Relaxed structures from a DFT study of the aqueous equilibrium [Zn(C3H3O4)(H2O)5]⁺ ⇌ [Zn(C3H2O4)(H2O)4] + H2O + H⁺; ligand, in any protonation state: malonate

They can include metastable forms and fragments. Learned potentials proposed many of the starting structures.

A dissolved species (3 C, 13 H, 9 O and 1 Zn atoms, charge +1, singlet), relaxed in B3LYP-D4 in a continuum of water:
26
pbc="F F F"
Zn -0.114 0.434 1.246
O -0.18 -2.147 -1.918
C -0.231 -1.458 -2.925
O -0.584 -1.955 -4.106
C 0.089 0.016 -2.997
C 0.563 0.539 -1.649
O -0.344 0.752 -0.782
O 1.793 0.681 -1.455
H 0.85 0.163 -3.777
H -0.827 0.538 -3.315
O 1.99 0.772 1.169
O 0.141 -1.649 0.817
O -0.58 2.485 1.675
O 0.112 0.105 3.349
O -2.21 0.043 1.446
H -0.782 -2.908 -4.023
H 2.102 0.836 0.175
H 2.248 1.636 1.527
H 1.001 -2.007 1.087
H 0.069 -1.826 -0.149
H -0.303 3.097 0.973
H -0.179 2.83 2.49
H 0.989 -0.224 3.603
H -0.521 -0.525 3.732
H -2.423 -0.858 1.74
H -2.668 0.632 2.068

A dissolved species (3 C, 11 H, 8 O and 1 Zn atoms, charge +1, singlet), relaxed in B3LYP-D4 in a continuum of water:
23
pbc="F F F"
Zn -1.459 0.014 0.512
O 4.161 0.745 -0.942
C 2.872 0.508 -0.725
O 2.004 1.311 -1.029
C 2.645 -0.838 -0.077
C 1.168 -1.197 -0.031
O 0.47 -0.588 0.846
O 0.716 -2.024 -0.856
H 3.225 -1.592 -0.626
H 3.051 -0.776 0.946
O -1.777 0.249 2.529
O -1.867 -1.698 -0.546
O -0.676 1.657 -0.45
O -3.441 0.684 0.216
H 4.274 1.626 -1.351
H -1.153 -0.218 3.109
H -2.666 0.038 2.861
H -2.368 -1.583 -1.371
H -0.941 -1.997 -0.798
H -1.143 1.975 -1.239
H 0.269 1.525 -0.706
H -3.775 0.555 -0.687
H -3.59 1.624 0.414

A dissolved species (3 C, 9 H, 7 O and 1 Zn atoms, charge +1, singlet), relaxed in B3LYP-D4 in a continuum of water:
20
pbc="F F F"
Zn -0.172 -0.916 -0.123
O -0.222 0.271 -1.694
C -0.035 1.54 -1.762
O -0.015 2.171 -2.825
C 0.114 2.33 -0.451
C 1.014 1.717 0.581
O 1 0.527 0.905
O 1.832 2.573 1.156
H -0.892 2.366 0.007
H 0.426 3.357 -0.662
O -1.593 -0.782 1.355
O 1.355 -2.245 0.198
O -1.224 -2.42 -1.147
H 2.368 2.126 1.841
H -2.146 -1.57 1.492
H -1.271 -0.523 2.235
H 1.128 -3.19 0.194
H 1.891 -2.099 0.995
H -1.597 -3.134 -0.604
H -1.961 -2.096 -1.692

A dissolved species (3 C, 13 H, 9 O and 1 Zn atoms, charge +1, singlet), relaxed in B3LYP-D4 in a continuum of water:
26
pbc="F F F"
Zn 0.382 0.084 -1.276
O -1.435 0.835 2.283
C -1.306 -0.171 2.963
O -2.049 -0.397 4.042
C -0.315 -1.283 2.709
C 0.567 -0.971 1.508
O 0.022 -1.109 0.366
O 1.736 -0.565 1.703
H 0.281 -1.427 3.621
H -0.892 -2.205 2.532
O 1.175 -1.499 -2.485
O 0.544 1.44 -2.925
O 2.368 0.482 -0.63
O -0.422 1.742 -0.164
O -1.542 -0.487 -2.036
H 2.095 -1.364 -2.764
H 1.219 1.19 -3.577
H 2.321 0.124 0.304
H -2.185 -0.697 -1.339
H -0.793 1.436 0.695
H -1.97 0.189 -2.585
H 0.764 2.349 -2.665
H 2.568 1.428 -0.548
H 0.682 -1.681 -3.302
H -1.143 2.213 -0.609
H -2.674 0.342 4.176

A dissolved species with 12 outer waters (3 C, 37 H, 21 O and 1 Zn atoms, charge +1, singlet), relaxed in B3LYP-D4 in a continuum of water:
62
pbc="F F F"
Zn 0.513 -0.307 -1.233
O -1.795 -1.185 2.227
C -0.801 -1.323 2.952
O -0.611 -0.644 4.046
C 0.335 -2.248 2.571
C 1.12 -1.536 1.46
O 0.773 -1.784 0.262
O 2.006 -0.712 1.784
H 0.983 -2.426 3.436
H -0.083 -3.186 2.187
O 1.552 -1.386 -2.73
O 0.228 1.408 -2.507
O 2.304 0.606 -0.516
O -0.742 0.724 0.249
O -1.268 -1.161 -2.007
H 2.526 -1.378 -2.552
H 0.461 1.165 -3.439
H 2.348 0.306 0.428
H -1.821 -1.62 -1.319
H -1.311 0.086 0.715
H -1.841 -0.477 -2.387
H 0.847 2.123 -2.224
H 2.25 1.591 -0.555
H 1.27 -2.339 -2.825
H -1.349 1.345 -0.225
H -1.265 0.16 4.146
O -2.61 -2.478 -0.078
H -3.579 -2.478 -0.069
H -2.329 -2.082 0.779
O -1.982 1.495 4.191
H -1.394 1.98 3.557
H -2.806 1.318 3.681
O 1.022 0.302 -4.847
H 1.24 -0.447 -4.244
H 0.307 -0.026 -5.414
O -0.188 2.485 2.354
H -0.33 1.807 1.655
H 0.659 2.211 2.784
O 1.802 3.19 -1.154
H 1.109 3.686 -0.637
H 2.439 3.847 -1.471
O -1.941 2.585 -1.308
H -1.341 2.24 -2.007
H -2.835 2.579 -1.68
O -0.249 4.287 0.218
H -0.952 3.833 -0.294
H -0.196 3.772 1.056
O -0.376 -4.15 -0.492
H 0.097 -3.351 -0.159
H -1.308 -3.858 -0.447
O 2.053 1.415 3.54
H 2.064 0.592 3.001
H 2.896 1.852 3.348
O 4.109 -0.955 -1.912
H 3.658 -0.259 -1.382
H 4.669 -0.476 -2.542
O 0.742 -3.928 -2.958
H 0.074 -4.016 -3.655
H 0.254 -4.078 -2.105
O -3.998 0.487 2.589
H -4.138 0.968 1.759
H -3.273 -0.148 2.397
